Relaxed structures from a DFT study of the aqueous cleavage of the Si-H bond of Si(GeH3)(OH)2-H (a cluster model of SiGe) by OH⁻; 3 further explicit waters

They can include metastable forms and fragments. Learned potentials proposed many of the starting structures.

The reactants' complex (1 Ge, 13 H, 6 O and 1 Si atoms, charge -1, singlet), relaxed in B3LYP-D4 in a continuum of water:
21
pbc="F F F"
O 0.503 1.46 0.761
Si 1.235 0.141 1.294
O 0.219 -0.955 2.036
Ge 2.364 -1.009 -0.506
H 2.257 0.41 2.352
O -2.08 1.715 1.215
O -1.325 -0.971 -1.895
O -2.207 -1.021 0.743
O -0.123 1.47 -1.775
H 0.157 1.491 -0.802
H -0.65 -1.094 1.58
H 3.001 -0.053 -1.549
H 3.525 -1.911 -0.006
H 1.44 -1.955 -1.319
H -2.214 1.95 2.145
H -0.876 -0.085 -1.899
H -0.592 -1.606 -1.915
H -2.315 -0.058 0.929
H -1.945 -1.05 -0.209
H -1.08 1.659 1.097
H 0.706 1.471 -2.277

The products' complex (1 Ge, 13 H, 6 O and 1 Si atoms, charge -1, singlet), relaxed in B3LYP-D4 in a continuum of water:
21
pbc="F F F"
O 1.686 -1.673 -0.994
Si 0.876 -0.478 -0.15
O 2.162 0.435 0.359
Ge -0.151 -1.492 1.768
H -0.664 -3.691 -1.804
O -0.215 0.309 -0.998
O 1.469 2.978 1.137
O -2.742 -0.508 -0.881
O -0.604 2.861 -0.612
H 1.124 -2.344 -1.409
H 1.956 1.351 0.674
H -0.744 -0.439 2.738
H -1.333 -2.424 1.393
H 0.814 -2.356 2.622
H -1.031 -3.025 -1.835
H 0.718 3.067 0.492
H 2.124 3.635 0.855
H -1.784 -0.214 -0.918
H -2.759 -1.176 -0.179
H -0.44 3.31 -1.454
H -0.462 1.875 -0.801

An intermediate (1 Ge, 13 H, 6 O and 1 Si atoms, charge -1, singlet), relaxed in B3LYP-D4 in a continuum of water:
21
pbc="F F F"
O 0.142 1.54 0.133
Si 0.569 0.405 -1.058
O 0.493 -1.266 -0.73
Ge 2.957 0.606 -0.113
H 1.124 0.821 -2.384
O -0.121 0.266 2.661
O -1.412 -1.839 1.265
O -3.165 -0.081 -0.001
O -1.095 0.411 -1.655
H -0.767 1.869 0.035
H 1.313 -1.639 -0.376
H 3.29 0.417 1.412
H 4.059 -0.305 -0.774
H 3.565 2.032 -0.378
H 0.057 0.793 1.854
H -0.592 -0.519 2.305
H -0.735 -1.76 0.557
H -3.879 -0.479 -0.52
H -2.157 -1.302 0.907
H -1.209 -0.076 -2.483
H -2.438 0.105 -0.658

An intermediate (1 Ge, 13 H, 6 O and 1 Si atoms, charge -1, singlet), relaxed in B3LYP-D4 in a continuum of water:
21
pbc="F F F"
O -0.708 0.656 1.173
Si -0.276 -0.899 0.83
O -1.485 -1.576 -0.056
Ge -0.106 -2.223 2.803
H 1.979 0.999 -1.135
O 1.173 -0.927 0.067
O 0.083 1.362 -2.691
O -2.1 -0.198 -2.294
O 1.203 2.506 0.676
H -0.014 1.362 1.083
H -1.753 -1.089 -0.884
H 0.258 -3.692 2.49
H -1.427 -2.245 3.606
H 0.989 -1.676 3.746
H 1.509 -0.108 -0.461
H 0.457 1.256 -3.579
H 0.862 1.202 -2.065
H -1.308 0.381 -2.45
H -2.831 0.416 -2.129
H 1.905 2.542 1.344
H 1.59 1.95 -0.074
